Relaxed structures: PtS2 on PdSe2

In the stack, the two sheets are strained by up to about 3% to share a cell.

The stack (Pd10Pt15S30Se20), relaxed in r2SCAN+rVV10:
75
Lattice="12.7152 0 0 0.4269 12.8442 0 0 0 21.2168" pbc="T T F"
Se 1.135 3.466 6.943
Se 6.144 0.885 6.993
Se 11.054 1.609 6.997
Se 6.062 4.178 6.977
Se 8.863 6.021 6.975
Se 1.056 6.761 6.989
Se 3.854 8.581 6.999
Se 8.79 9.324 6.962
Se 11.571 11.153 7.006
Se 3.782 11.892 6.965
Pd 3.859 1.284 7.769
Pd 7.71 2.569 7.783
Pd 11.573 3.848 7.77
Pd 2.705 5.139 7.767
Pd 6.576 6.41 7.761
Pd 10.429 7.706 7.776
Pd 1.577 8.991 7.785
Pd 5.427 10.268 7.765
Pd 9.284 11.553 7.783
Pd 13.14 12.842 7.777
Se 1.561 1.711 8.491
Se 4.366 3.529 8.53
Se 9.284 4.272 8.539
Se 12.085 6.084 8.543
Se 4.29 6.816 8.539
Se 7.096 8.646 8.503
Se 12.008 9.391 8.549
Se 2.11 11.239 8.543
Se 6.987 11.955 8.528
Se 9.361 0.95 8.557
S 11.079 0.744 11.737
S 5.194 2.444 11.743
S 8.6 3.304 11.736
S 12.026 4.166 11.72
S 2.726 5.026 11.716
S 6.148 5.886 11.714
S 9.566 6.748 11.715
S 0.271 7.611 11.722
S 3.687 8.47 11.72
S 10.518 10.171 11.735
S 1.217 11.021 11.749
S 4.652 11.883 11.733
S 8.08 12.744 11.749
S 1.775 1.591 11.768
S 7.105 9.327 11.754
Pt 0.309 0.167 12.99
Pt 3.734 1.023 12.988
Pt 7.151 1.881 12.986
Pt 10.57 2.737 12.965
Pt 1.272 3.596 12.968
Pt 4.691 4.45 12.956
Pt 8.109 5.308 12.955
Pt 11.528 6.164 12.951
Pt 2.233 7.023 12.954
Pt 5.647 7.878 12.961
Pt 9.069 8.733 12.971
Pt 12.484 9.587 12.974
Pt 3.192 10.447 12.968
Pt 6.613 11.307 12.981
Pt 10.036 12.16 12.976
S 5.693 0.451 14.226
S 9.119 1.307 14.214
S 12.526 2.167 14.21
S 3.236 3.026 14.206
S 6.648 3.882 14.202
S 10.07 4.733 14.192
S 0.773 5.593 14.191
S 4.191 6.439 14.192
S 7.607 7.293 14.198
S 11.027 8.144 14.202
S 1.735 9.007 14.202
S 5.149 9.867 14.202
S 8.577 10.727 14.212
S 11.99 11.575 14.218
S 2.701 12.433 14.225
